Relaxed structures from a DFT study of P on N's site at the I1 stacking fault on (0001) in GaN (P63mc)

They can include metastable forms and reference structures, such as a clean host or a free molecule. Learned potentials proposed many of the starting structures, and made any amorphous part.

A guest at one site (Ga108N107P), relaxed in r2SCAN:
216
Lattice="9.551 -5.5143 0 0 11.0286 0 -1.5918 0.9191 23.3344" pbc="T T T"
Ga 7.959 -2.759 -0.001
Ga 1.592 2.756 -0.002
Ga 0 5.513 -0.001
N 4.775 -2.758 1.946
N 7.959 -2.759 1.948
N 3.184 -0.001 1.947
N 6.366 0 1.944
N 1.592 2.756 1.949
N 4.776 2.756 1.947
N 7.959 2.756 1.946
N 0 5.514 1.948
N 3.183 5.514 1.947
N 6.367 5.514 1.945
N 1.591 8.27 1.945
N -0.001 11.028 1.947
Ga 4.777 -0.92 2.583
Ga 7.957 -0.919 2.58
Ga 0 1.837 2.584
Ga 3.184 1.837 2.584
Ga 6.368 1.836 2.583
Ga 1.592 4.595 2.584
Ga 4.777 4.595 2.58
Ga 7.957 4.593 2.582
Ga 0 7.354 2.583
Ga 3.183 7.353 2.582
Ga 6.365 7.35 2.583
Ga 1.592 10.107 2.58
N 4.779 -0.922 4.532
N 7.956 -0.917 4.527
N -0.002 1.836 4.536
N 3.186 1.836 4.536
N 6.371 1.836 4.532
N 1.592 4.597 4.536
N 4.779 4.597 4.527
N 7.956 4.593 4.531
N 6.364 7.35 4.532
N 0 7.356 4.532
N 3.184 7.356 4.531
N 1.592 10.105 4.527
Ga 4.775 -2.758 5.175
Ga 7.952 -2.754 5.161
Ga 3.184 -0.009 5.162
Ga 6.367 0 5.174
Ga 1.592 2.757 5.168
Ga 4.783 2.76 5.162
Ga 7.959 2.757 5.175
Ga -0.007 5.518 5.161
Ga 3.191 5.518 5.162
Ga 6.368 5.514 5.174
Ga 1.592 8.27 5.174
Ga 0 11.02 5.162
N 4.776 -2.757 7.126
N 7.944 -2.75 7.107
N 3.185 -0.017 7.107
N 6.366 0.001 7.126
N 1.592 2.757 7.125
N 4.791 2.764 7.107
N 7.959 2.757 7.126
N -0.014 5.523 7.107
N 3.198 5.523 7.107
N 6.369 5.515 7.126
N 1.592 8.27 7.126
N -0.001 11.012 7.107
Ga -0.027 1.822 7.712
Ga 3.212 1.822 7.712
Ga 1.592 4.627 7.712
Ga 4.778 -0.922 7.767
Ga 7.958 -0.919 7.765
Ga 6.371 1.837 7.767
Ga 4.777 4.596 7.765
Ga 7.958 4.593 7.767
Ga -0.001 7.355 7.767
Ga 3.185 7.355 7.767
Ga 6.365 7.352 7.767
Ga 1.592 10.108 7.765
N -0.043 1.813 9.649
N 3.227 1.813 9.649
N 1.592 4.645 9.649
N 1.592 -0.917 9.722
N 4.779 -0.921 9.719
N 7.961 -0.92 9.722
N 6.371 1.836 9.719
N 4.774 4.594 9.722
N 7.956 4.593 9.719
N 0 7.356 9.719
N 3.184 7.356 9.719
N 6.364 7.35 9.719
Ga 1.592 2.757 10.084
Ga 4.776 -2.757 10.356
Ga 7.956 -2.758 10.36
Ga 3.186 -0.003 10.36
Ga 6.367 0 10.364
Ga 4.779 2.757 10.36
Ga 7.959 2.757 10.356
Ga -0.001 5.517 10.36
Ga 3.185 5.517 10.36
Ga 6.368 5.515 10.364
Ga 1.592 8.27 10.364
Ga -0.002 11.026 10.36
N 4.776 -2.757 12.309
N 7.883 -2.754 12.321
N 3.219 -0.068 12.321
N 6.355 0.007 12.323
P 1.592 2.757 12.293
N 4.852 2.761 12.321
N 7.959 2.757 12.309
N 6.38 5.521 12.323
N -0.041 5.579 12.321
N 3.225 5.579 12.321
N 1.592 8.257 12.323
N -0.035 10.96 12.321
Ga 7.969 -4.59 12.973
Ga 6.322 -1.824 12.969
Ga 1.592 0.689 13.043
Ga 4.766 0.925 12.973
Ga 7.924 0.952 12.969
Ga 6.413 3.69 12.969
Ga -0.199 3.791 13.043
Ga 3.383 3.791 13.043
Ga 1.592 6.422 12.973
Ga 4.811 6.466 12.969
Ga -0.011 9.144 12.969
Ga 3.194 9.144 12.969
N 7.963 -4.593 14.929
N 6.357 -1.834 14.926
N 4.771 0.921 14.929
N 7.951 0.925 14.926
N 6.377 3.68 14.926
N 1.592 6.428 14.929
N 4.784 6.44 14.926
N -0.002 9.18 14.926
N 3.185 9.18 14.926
N 1.592 0.872 14.979
N -0.041 3.699 14.979
N 3.224 3.699 14.979
Ga 1.592 2.757 15.525
Ga 4.775 -2.758 15.575
Ga 7.938 -2.762 15.59
Ga 3.198 -0.017 15.59
Ga 6.365 0.001 15.568
Ga 4.797 2.753 15.59
Ga 7.959 2.757 15.575
Ga -0.007 5.534 15.59
Ga 3.19 5.534 15.59
Ga 6.37 5.515 15.568
Ga 1.592 8.268 15.568
Ga -0.015 11.012 15.59
N 4.775 -2.758 17.524
N 7.951 -2.762 17.534
N 3.191 -0.005 17.534
N 6.368 -0.001 17.52
N 1.591 2.757 17.495
N 4.783 2.752 17.534
N 7.959 2.756 17.524
N -0.001 5.523 17.534
N 3.184 5.523 17.534
N 6.366 5.513 17.52
N 1.591 8.272 17.52
N -0.008 11.023 17.534
Ga 1.591 0.921 18.148
Ga 0.002 3.674 18.148
Ga 3.18 3.674 18.148
Ga 6.364 -1.837 18.165
Ga 4.78 0.916 18.168
Ga 7.956 0.92 18.165
Ga 6.37 3.678 18.165
Ga 1.591 6.438 18.168
Ga 4.778 6.434 18.165
Ga 7.954 6.43 18.168
Ga 0 9.186 18.165
Ga 3.183 9.186 18.165
N 6.366 -1.838 20.113
N 1.591 0.919 20.102
N 4.776 0.917 20.115
N 7.957 0.918 20.113
N 0 3.675 20.102
N 3.182 3.675 20.102
N 6.368 3.677 20.113
N 1.591 6.433 20.115
N 4.777 6.433 20.113
N 7.958 6.432 20.115
N 0 9.188 20.113
N 3.183 9.188 20.113
Ga 7.96 -2.757 20.745
Ga 0.001 0 20.744
Ga 3.181 0 20.744
Ga 1.591 2.756 20.742
Ga 4.773 2.758 20.744
Ga 7.958 2.756 20.75
Ga -0.001 5.511 20.745
Ga 3.183 5.511 20.744
Ga 4.775 8.271 20.75
Ga 6.367 -0.001 20.752
Ga 6.367 5.513 20.751
Ga 1.591 8.27 20.751
N 4.775 -2.758 22.698
N 7.959 -2.757 22.695
N 0 -0.001 22.695
N 3.182 -0.001 22.694
N 6.367 -0.001 22.699
N 1.591 2.756 22.693
N 4.774 2.757 22.694
N 7.959 2.756 22.698
N -0.001 5.512 22.695
N 3.183 5.512 22.695
N 6.367 5.513 22.698
N 1.592 8.27 22.698
Ga 3.183 -1.838 23.332
Ga -1.592 0.919 23.332
Ga 1.592 0.919 23.331
Ga 4.774 0.919 23.33
Ga 3.183 3.675 23.331
Ga 6.366 3.675 23.332
Ga 1.591 6.432 23.332
Ga 4.775 6.432 23.331
Ga -0.001 9.19 23.331

A guest at one site (Ga108N107P), relaxed in r2SCAN:
216
Lattice="9.551 -5.5143 0 0 11.0286 0 -1.5918 0.9191 23.3344" pbc="T T T"
N 7.955 -2.755 1.939
N 3.183 -0.003 1.942
N 6.37 -0.002 1.934
N 1.589 2.758 1.942
N 4.778 2.758 1.941
N 7.962 2.759 1.939
N -0.005 5.516 1.939
N 3.183 5.518 1.934
N 6.371 5.516 1.939
N 1.591 8.267 1.939
N 4.775 8.267 1.939
N -0.004 11.027 1.934
Ga 6.367 -3.676 2.582
Ga 4.782 -0.924 2.569
Ga 7.958 -0.919 2.582
Ga -0.008 1.834 2.569
Ga 3.183 1.838 2.572
Ga 6.374 1.834 2.569
Ga 1.591 4.603 2.569
Ga 4.776 4.603 2.569
Ga 7.959 4.595 2.582
Ga -0.001 7.352 2.582
Ga 3.183 7.352 2.582
Ga 1.585 10.105 2.569
N 6.367 -3.676 4.533
N 4.789 -0.929 4.515
N 7.958 -0.918 4.534
N -0.015 1.832 4.515
N 3.184 1.838 4.526
N 6.382 1.832 4.515
N 1.59 4.612 4.515
N 4.777 4.612 4.514
N 7.96 4.596 4.534
N 0 7.352 4.533
N 3.184 7.351 4.534
N 1.578 10.1 4.515
Ga 3.184 -0.029 5.118
Ga 1.567 2.772 5.118
Ga 4.8 2.772 5.118
Ga 7.955 -2.756 5.173
Ga 0.002 0.001 5.174
Ga 6.365 0.001 5.174
Ga 7.963 2.759 5.173
Ga -0.003 5.517 5.173
Ga 3.184 5.512 5.174
Ga 6.37 5.517 5.173
Ga 1.591 8.268 5.173
Ga 4.776 8.268 5.173
N 7.954 -2.752 7.125
N 0.011 0.006 7.133
N 3.184 -0.045 7.052
N 6.357 0.006 7.133
N 1.553 2.78 7.052
N 4.815 2.78 7.052
N 7.965 2.763 7.125
N -0.007 5.517 7.125
N 3.184 5.502 7.133
N 6.375 5.517 7.125
N 1.594 8.264 7.125
N 4.774 8.264 7.125
Ga 3.184 1.838 7.509
Ga 6.367 -3.676 7.765
Ga 1.601 -0.925 7.767
Ga 4.767 -0.925 7.767
Ga 7.952 -0.914 7.769
Ga -0.001 1.85 7.767
Ga 6.369 1.85 7.767
Ga 1.582 4.591 7.767
Ga 4.786 4.591 7.767
Ga 7.967 4.6 7.769
Ga 3.184 7.344 7.769
Ga 0 7.353 7.765
N 6.367 -3.676 9.718
N 4.802 -0.991 9.728
N 7.942 -0.909 9.725
P 3.184 1.838 9.724
N -0.075 1.851 9.728
N 6.443 1.851 9.728
N 7.977 4.606 9.725
N 1.543 4.654 9.728
N 4.824 4.655 9.728
N 3.184 7.332 9.725
N 0 7.352 9.718
N 1.565 10.038 9.728
Ga 7.912 -2.736 10.371
Ga 0.015 0.009 10.363
Ga 6.352 0.009 10.363
Ga 8.006 2.778 10.371
Ga -0.041 5.545 10.371
Ga 3.184 5.497 10.363
Ga 6.409 5.545 10.371
Ga 1.586 8.22 10.371
Ga 4.781 8.221 10.371
Ga 3.184 -0.232 10.463
Ga 1.391 2.873 10.463
Ga 4.976 2.873 10.462
N 7.946 -2.746 12.331
N 0.007 0.004 12.322
N 6.36 0.004 12.322
N 7.972 2.768 12.331
N -0.016 5.52 12.331
N 3.184 5.505 12.322
N 6.384 5.52 12.331
N 1.595 8.254 12.331
N 4.772 8.254 12.331
N 3.183 -0.051 12.398
N 1.548 2.782 12.398
N 4.819 2.782 12.398
Ga 7.969 -4.584 12.972
Ga 6.352 -1.835 12.972
Ga 1.592 0.919 12.977
Ga 4.775 0.919 12.977
Ga 7.949 0.93 12.972
Ga -0.038 3.698 13.015
Ga 3.183 3.676 12.977
Ga 6.405 3.698 13.015
Ga 1.587 6.419 12.972
Ga 4.78 6.419 12.972
Ga 3.183 9.147 13.015
Ga 0.015 9.193 12.972
N 7.963 -4.591 14.925
N 6.361 -1.837 14.925
N 1.592 0.919 14.93
N 4.774 0.919 14.929
N 7.955 0.923 14.925
N 3.183 3.675 14.93
N 1.589 6.427 14.925
N 4.777 6.427 14.925
N 0.006 9.191 14.925
N -0.014 3.684 14.953
N 6.381 3.684 14.953
N 3.183 9.174 14.953
Ga 7.95 -2.756 15.574
Ga 0.002 0.001 15.566
Ga 3.183 -0.003 15.563
Ga 6.364 0.001 15.566
Ga 1.588 2.758 15.564
Ga 4.778 2.758 15.563
Ga 7.968 2.758 15.573
Ga -0.006 5.521 15.574
Ga 3.183 5.511 15.566
Ga 6.372 5.521 15.573
Ga 1.588 8.263 15.574
Ga 4.778 8.263 15.573
N 7.955 -2.758 17.521
N 3.183 -0.001 17.515
N 6.367 -0.001 17.516
N 1.59 2.757 17.515
N 4.775 2.757 17.515
N 7.961 2.756 17.52
N -0.002 5.517 17.521
N 3.183 5.514 17.516
N 6.368 5.517 17.521
N 1.589 8.268 17.521
N 4.777 8.268 17.52
N -0.001 11.028 17.516
Ga 7.96 -4.595 18.157
Ga 6.366 -1.838 18.157
Ga 1.591 0.919 18.151
Ga 4.774 0.919 18.151
Ga 7.957 0.919 18.157
Ga -0.001 3.676 18.152
Ga 3.183 3.675 18.151
Ga 6.367 3.676 18.151
Ga 1.591 6.431 18.157
Ga 4.774 6.432 18.157
Ga 0 9.191 18.157
Ga 3.183 9.189 18.151
N 7.959 -4.596 20.105
N 6.366 -1.838 20.104
N 1.591 0.919 20.102
N 4.774 0.919 20.101
N 7.958 0.918 20.104
N -0.001 3.676 20.102
N 3.182 3.675 20.102
N 6.366 3.675 20.101
N 1.591 6.432 20.105
N 4.774 6.432 20.104
N -0.001 9.191 20.104
N 3.183 9.19 20.101
Ga 7.958 -2.757 20.74
Ga 0 0 20.741
Ga 3.182 -0.001 20.738
Ga 6.366 0 20.739
Ga 1.591 2.756 20.739
Ga 4.775 2.757 20.738
Ga 7.958 2.757 20.739
Ga -0.002 5.513 20.74
Ga 3.183 5.513 20.741
Ga 6.366 5.513 20.738
Ga 1.591 8.271 20.738
Ga 4.774 8.271 20.739
N 7.957 -2.757 22.689
N 3.183 -0.002 22.688
N 6.367 -0.001 22.686
N 1.591 2.757 22.689
N 4.775 2.757 22.688
N 7.958 2.757 22.687
N -0.002 5.514 22.689
N 3.184 5.514 22.689
N 6.366 5.513 22.686
N 1.591 8.272 22.686
N 4.774 8.271 22.687
N -0.001 11.027 22.69
Ga 6.365 -1.837 23.325
Ga 1.591 0.918 23.325
Ga 4.776 0.918 23.321
Ga 7.956 0.92 23.325
Ga -0.002 3.676 23.325
Ga 3.184 3.676 23.325
Ga 6.368 3.677 23.325
Ga 1.591 6.434 23.322
Ga 4.777 6.434 23.325
Ga 7.957 6.432 23.322
Ga -0.001 9.188 23.325
Ga 3.183 9.188 23.325

A guest at one site (Ga108N107P), relaxed in r2SCAN:
216
Lattice="9.551 -5.5143 0 0 11.0286 0 -1.5918 0.9191 23.3344" pbc="T T T"
Ga 4.777 -2.756 0.002
Ga 7.96 -2.758 0.009
Ga 0.002 -0.002 0.003
Ga 3.184 -0.001 0
Ga 6.367 -0.002 0.002
Ga 1.594 2.756 0.003
Ga 4.774 2.756 0.002
Ga 7.96 2.756 0.009
Ga 0.001 5.514 0.008
Ga 3.184 5.514 0.009
Ga 6.368 5.514 0.008
Ga 1.592 8.273 0.002
N 4.777 -2.757 1.951
N 7.96 -2.758 1.956
N 0.001 -0.001 1.953
N 3.185 -0.001 1.951
N 6.368 -0.001 1.952
N 1.593 2.757 1.953
N 4.775 2.756 1.951
N 7.96 2.757 1.956
N 0.001 5.514 1.955
N 3.184 5.514 1.956
N 6.368 5.513 1.955
N 1.592 8.272 1.951
Ga 6.367 -3.677 2.59
Ga 1.593 -0.92 2.589
Ga 4.777 -0.92 2.589
Ga 7.959 -0.919 2.59
Ga 0.001 1.837 2.589
Ga 3.185 1.837 2.589
Ga 6.367 1.837 2.588
Ga 1.593 4.595 2.591
Ga 4.776 4.594 2.59
Ga 7.96 4.595 2.592
Ga 0.001 7.352 2.59
Ga 3.185 7.353 2.588
N 6.368 -3.677 4.538
N 1.593 -0.92 4.538
N 4.778 -0.921 4.539
N 7.96 -0.919 4.538
N 0 1.838 4.539
N 3.185 1.838 4.538
N 6.368 1.837 4.537
N 1.592 4.597 4.54
N 4.776 4.594 4.538
N 7.958 4.594 4.541
N 0.001 7.352 4.538
N 3.185 7.353 4.536
Ga 7.958 -2.757 5.174
Ga 3.186 -0.001 5.173
Ga 6.37 0 5.175
Ga 1.593 2.758 5.173
Ga 4.778 2.757 5.175
Ga 7.959 2.754 5.175
Ga -0.001 5.515 5.175
Ga 3.186 5.516 5.175
Ga 6.366 5.515 5.175
Ga 1.593 8.269 5.175
Ga 4.776 8.269 5.175
Ga 0 11.027 5.173
N 7.956 -2.755 7.123
N 3.188 -0.002 7.122
N 6.373 0.001 7.123
N 1.592 2.761 7.122
N 4.78 2.759 7.124
N 7.958 2.751 7.123
N -0.003 5.518 7.123
N 3.188 5.518 7.123
N 6.362 5.515 7.123
N 1.592 8.267 7.123
N 4.778 8.266 7.123
N -0.003 11.026 7.122
Ga 4.786 -0.925 7.749
Ga 1.592 4.606 7.749
Ga 7.95 4.589 7.749
Ga 6.369 -3.678 7.768
Ga 7.962 -0.92 7.768
Ga -0.003 1.84 7.751
Ga 3.188 1.84 7.751
Ga 6.367 1.836 7.768
Ga 4.774 4.595 7.768
Ga 0 7.354 7.768
Ga 3.185 7.354 7.768
Ga 1.592 10.105 7.751
N 4.798 -0.932 9.692
N 7.967 -0.921 9.721
N -0.001 1.839 9.698
N 3.186 1.839 9.698
N 6.362 1.833 9.721
N 1.592 4.621 9.692
N 4.769 4.593 9.721
N 7.937 4.582 9.692
N 6.373 7.347 9.721
N -0.001 7.359 9.721
N 3.186 7.359 9.721
N 1.592 10.107 9.698
Ga 3.208 -0.014 10.296
Ga 1.592 2.785 10.296
Ga -0.024 11.015 10.296
Ga 4.783 -2.759 10.357
Ga 7.966 -2.761 10.36
Ga 6.373 -0.006 10.357
Ga 4.77 2.754 10.36
Ga 7.952 2.756 10.357
Ga 0.003 5.521 10.357
Ga 3.182 5.521 10.357
Ga 6.363 5.508 10.357
Ga 1.592 8.278 10.36
N 3.222 -0.022 12.231
N 1.592 2.802 12.231
N -0.038 11.006 12.231
N 4.785 -2.758 12.311
N 7.97 -2.763 12.321
N 6.373 -0.008 12.311
N 4.765 2.751 12.321
N 7.95 2.756 12.311
N 0.004 5.523 12.311
N 3.18 5.523 12.311
N 6.362 5.506 12.311
N 1.592 8.284 12.321
Ga 1.592 0.919 12.691
Ga 3.194 -1.834 12.954
Ga 6.377 -1.844 12.962
Ga 4.777 0.908 12.954
Ga 7.959 0.919 12.951
Ga 0.009 3.683 12.954
Ga 3.175 3.683 12.954
Ga 6.358 3.671 12.962
Ga 1.592 6.444 12.962
Ga 4.776 6.433 12.951
Ga 7.958 6.422 12.954
Ga -0.01 9.195 12.954
N 6.385 -1.848 14.919
P 1.592 0.919 14.9
N 4.851 0.908 14.914
N 7.959 0.919 14.903
N -0.028 3.747 14.914
N 3.212 3.747 14.914
N 6.35 3.666 14.918
N 4.776 6.433 14.903
N 7.884 6.422 14.914
N 1.592 6.453 14.918
N -0.047 9.131 14.914
N 3.231 9.131 14.914
Ga 7.976 -2.767 15.559
Ga 3.384 -0.116 15.645
Ga 6.415 -0.017 15.561
Ga 4.76 2.748 15.559
Ga 7.921 2.725 15.561
Ga 1.592 2.988 15.645
Ga 6.32 5.497 15.561
Ga -0.009 5.563 15.561
Ga 3.193 5.563 15.561
Ga 4.814 8.239 15.561
Ga 1.592 8.29 15.559
Ga -0.2 10.913 15.645
N 7.965 -2.761 17.518
N 6.378 -0.005 17.518
N 4.77 2.753 17.518
N 7.951 2.75 17.518
N -0.001 5.525 17.518
N 3.185 5.525 17.518
N 6.358 5.51 17.518
N 1.592 8.278 17.518
N 4.785 8.264 17.518
N 3.225 -0.024 17.577
N 1.592 2.804 17.577
N -0.041 11.005 17.577
Ga 1.592 0.919 18.123
Ga 6.372 -1.841 18.159
Ga 4.799 0.924 18.184
Ga 7.96 0.919 18.167
Ga -0.015 3.693 18.184
Ga 3.199 3.693 18.184
Ga 6.364 3.674 18.158
Ga 1.592 6.437 18.158
Ga 4.776 6.433 18.167
Ga 7.937 6.438 18.184
Ga -0.007 9.168 18.184
Ga 3.191 9.168 18.184
N 7.951 -4.591 20.127
N 6.367 -1.838 20.111
N 1.592 0.919 20.091
N 4.784 0.923 20.127
N 7.96 0.919 20.116
N -0.008 3.681 20.127
N 3.192 3.681 20.127
N 6.369 3.676 20.111
N 1.592 6.432 20.111
N 4.776 6.433 20.116
N 0 9.181 20.127
N 3.185 9.18 20.127
Ga 0.003 0.001 20.741
Ga 3.182 0.001 20.741
Ga 1.592 2.754 20.741
Ga 4.78 -2.759 20.758
Ga 7.955 -2.755 20.762
Ga 6.371 -0.003 20.758
Ga 4.781 2.759 20.761
Ga 7.956 2.755 20.758
Ga 0.001 5.518 20.758
Ga 3.184 5.518 20.758
Ga 6.365 5.511 20.758
Ga 1.592 8.265 20.761
N 4.778 -2.758 22.705
N 7.959 -2.757 22.708
N 0.001 0 22.695
N 3.184 0 22.694
N 6.37 -0.002 22.705
N 1.592 2.756 22.695
N 4.777 2.757 22.707
N 7.958 2.756 22.705
N 0.001 5.516 22.705
N 3.184 5.516 22.705
N 6.367 5.512 22.705
N 1.593 8.269 22.707

A guest at one site (Ga108N107P), relaxed in r2SCAN:
216
Lattice="9.551 -5.5143 0 0 11.0286 0 -1.5918 0.9191 23.3344" pbc="T T T"
N 4.776 -2.757 1.941
N 7.944 -2.75 1.921
N 3.186 -0.017 1.922
N 6.368 0 1.942
N 1.592 2.757 1.934
N 4.792 2.764 1.922
N 7.959 2.757 1.941
N -0.014 5.525 1.921
N 3.198 5.525 1.921
N 6.367 5.514 1.942
N 1.592 8.272 1.942
N -0.002 11.011 1.922
Ga -0.026 1.823 2.523
Ga 3.21 1.823 2.523
Ga 1.592 4.626 2.523
Ga 1.592 -0.917 2.582
Ga 4.779 -0.921 2.581
Ga 7.961 -0.92 2.582
Ga 6.371 1.837 2.581
Ga 4.774 4.595 2.582
Ga 7.956 4.593 2.582
Ga 0 7.356 2.581
Ga 3.184 7.356 2.581
Ga 6.364 7.351 2.581
N 1.592 -0.908 4.54
N 4.783 -0.921 4.533
N 7.969 -0.925 4.54
N -0.04 1.815 4.456
N 3.224 1.815 4.456
N 6.373 1.832 4.533
N 1.592 4.642 4.456
N 4.766 4.59 4.54
N 7.952 4.593 4.533
N 6.362 7.347 4.533
N 0.002 7.36 4.533
N 3.182 7.36 4.533
Ga 1.592 2.757 4.903
Ga 4.776 -2.757 5.172
Ga 7.958 -2.767 5.175
Ga 3.193 0.004 5.175
Ga 6.375 -0.005 5.18
Ga 4.777 2.747 5.175
Ga 7.959 2.757 5.172
Ga 0.008 5.52 5.175
Ga 3.176 5.52 5.175
Ga 6.36 5.51 5.18
Ga 1.592 8.28 5.18
Ga -0.009 11.033 5.175
N 4.775 -2.757 7.123
N 7.884 -2.768 7.135
N 3.23 -0.06 7.135
N 6.384 -0.01 7.137
N 4.851 2.746 7.135
P 1.592 2.757 7.115
N 7.959 2.757 7.123
N 6.351 5.504 7.137
N -0.029 5.584 7.135
N 3.212 5.584 7.135
N 1.592 8.291 7.137
N -0.047 10.968 7.135
Ga 4.813 -0.952 7.781
Ga 1.592 -0.901 7.78
Ga 7.975 -0.928 7.78
Ga 6.414 1.821 7.781
Ga 4.76 4.586 7.78
Ga 7.921 4.563 7.781
Ga 6.32 7.335 7.781
Ga -0.009 7.401 7.781
Ga 3.193 7.401 7.781
Ga -0.199 1.723 7.865
Ga 3.382 1.723 7.865
Ga 1.592 4.824 7.865
N 1.592 -0.912 9.739
N 4.785 -0.926 9.739
N 7.965 -0.923 9.739
N 6.378 1.833 9.738
N 4.769 4.591 9.739
N 7.95 4.588 9.739
N 6.357 7.348 9.739
N -0.001 7.363 9.738
N 3.185 7.363 9.738
N -0.041 1.814 9.797
N 3.224 1.814 9.797
N 1.592 4.642 9.797
Ga 1.592 2.757 10.342
Ga 4.775 -2.757 10.386
Ga 7.937 -2.754 10.402
Ga 3.192 -0.022 10.402
Ga 6.371 -0.003 10.377
Ga 4.798 2.76 10.402
Ga 7.959 2.757 10.386
Ga -0.015 5.531 10.402
Ga 3.198 5.532 10.402
Ga 6.363 5.512 10.377
Ga 1.592 8.276 10.377
Ga -0.008 11.007 10.402
N 4.775 -2.757 12.338
N 7.95 -2.753 12.348
N 3.184 -0.01 12.348
N 6.366 0.001 12.332
N 1.592 2.757 12.313
N 4.784 2.761 12.348
N 7.959 2.757 12.338
N -0.008 5.52 12.348
N 3.191 5.52 12.348
N 6.369 5.515 12.332
N 1.592 8.269 12.332
N -0.001 11.019 12.348
Ga 7.959 -4.595 12.977
Ga 6.362 -1.834 12.983
Ga 1.592 0.922 12.969
Ga 4.776 0.919 12.977
Ga 7.952 0.921 12.983
Ga 0.002 3.675 12.97
Ga 3.181 3.674 12.969
Ga 6.372 3.681 12.982
Ga 1.592 6.433 12.977
Ga 4.782 6.435 12.983
Ga 0.002 9.184 12.983
Ga 3.182 9.183 12.982
N 7.959 -4.595 14.926
N 6.365 -1.836 14.93
N 1.592 0.921 14.921
N 4.776 0.919 14.925
N 7.956 0.92 14.93
N 0.001 3.675 14.921
N 3.182 3.675 14.921
N 6.369 3.678 14.929
N 1.592 6.433 14.925
N 4.778 6.434 14.93
N 0.001 9.188 14.93
N 3.183 9.188 14.929
Ga 4.776 -2.757 15.566
Ga 7.96 -2.756 15.56
Ga 0.001 0 15.56
Ga 3.182 0 15.559
Ga 6.366 0.001 15.566
Ga 1.592 2.757 15.56
Ga 4.775 2.758 15.559
Ga 7.959 2.757 15.566
Ga 0 5.513 15.56
Ga 3.184 5.513 15.56
Ga 6.369 5.515 15.566
Ga 1.592 8.269 15.566
N 4.776 -2.757 17.513
N 7.96 -2.757 17.51
N 0.001 0 17.509
N 3.183 0 17.508
N 6.367 0 17.514
N 1.592 2.757 17.51
N 4.775 2.758 17.508
N 7.959 2.757 17.513
N 0 5.514 17.51
N 3.184 5.514 17.509
N 6.368 5.515 17.513
N 1.592 8.271 17.513
Ga 7.96 -4.595 18.147
Ga 3.184 -1.837 18.147
Ga 6.368 -1.838 18.148
Ga 1.592 0.919 18.146
Ga 4.774 0.92 18.145
Ga 7.96 0.919 18.148
Ga 0 3.676 18.148
Ga 3.184 3.676 18.146
Ga 6.367 3.676 18.147
Ga 1.592 6.433 18.147
Ga 4.776 6.433 18.146
Ga 0 9.191 18.146
N 7.959 -4.595 20.096
N 3.184 -1.838 20.095
N 6.367 -1.839 20.097
N 1.593 0.919 20.096
N 4.775 0.92 20.093
N 7.96 0.92 20.097
N 0 3.676 20.098
N 3.185 3.676 20.096
N 6.367 3.676 20.095
N 1.592 6.434 20.096
N 4.776 6.434 20.094
N 0 9.19 20.094
Ga 7.959 -2.757 20.733
Ga 0 -0.001 20.729
Ga 3.186 -0.001 20.732
Ga 6.366 0.001 20.729
Ga 1.593 2.757 20.733
Ga 4.777 2.756 20.732
Ga 7.96 2.76 20.732
Ga 0 5.515 20.733
Ga 3.185 5.515 20.729
Ga 6.366 5.514 20.732
Ga 1.592 8.274 20.732
Ga 4.774 8.27 20.732
N 7.957 -2.758 22.684
N 3.188 -0.002 22.681
N 6.364 0.002 22.676
N 1.595 2.756 22.683
N 4.78 2.755 22.681
N 7.96 2.762 22.681
N 0 5.518 22.684
N 3.187 5.516 22.676
N 6.364 5.512 22.681
N 1.592 8.276 22.681
N 4.772 8.269 22.681
N 0 11.025 22.676
Ga 3.184 -1.838 23.324
Ga 6.36 -1.834 23.31
Ga 1.593 0.911 23.31
Ga 4.776 0.919 23.324
Ga 7.952 0.924 23.31
Ga 0 3.676 23.314
Ga 3.192 3.68 23.31
Ga 6.368 3.676 23.324
Ga 1.599 6.438 23.31
Ga 4.776 6.433 23.324
Ga 7.959 6.425 23.31
Ga 0 9.191 23.324
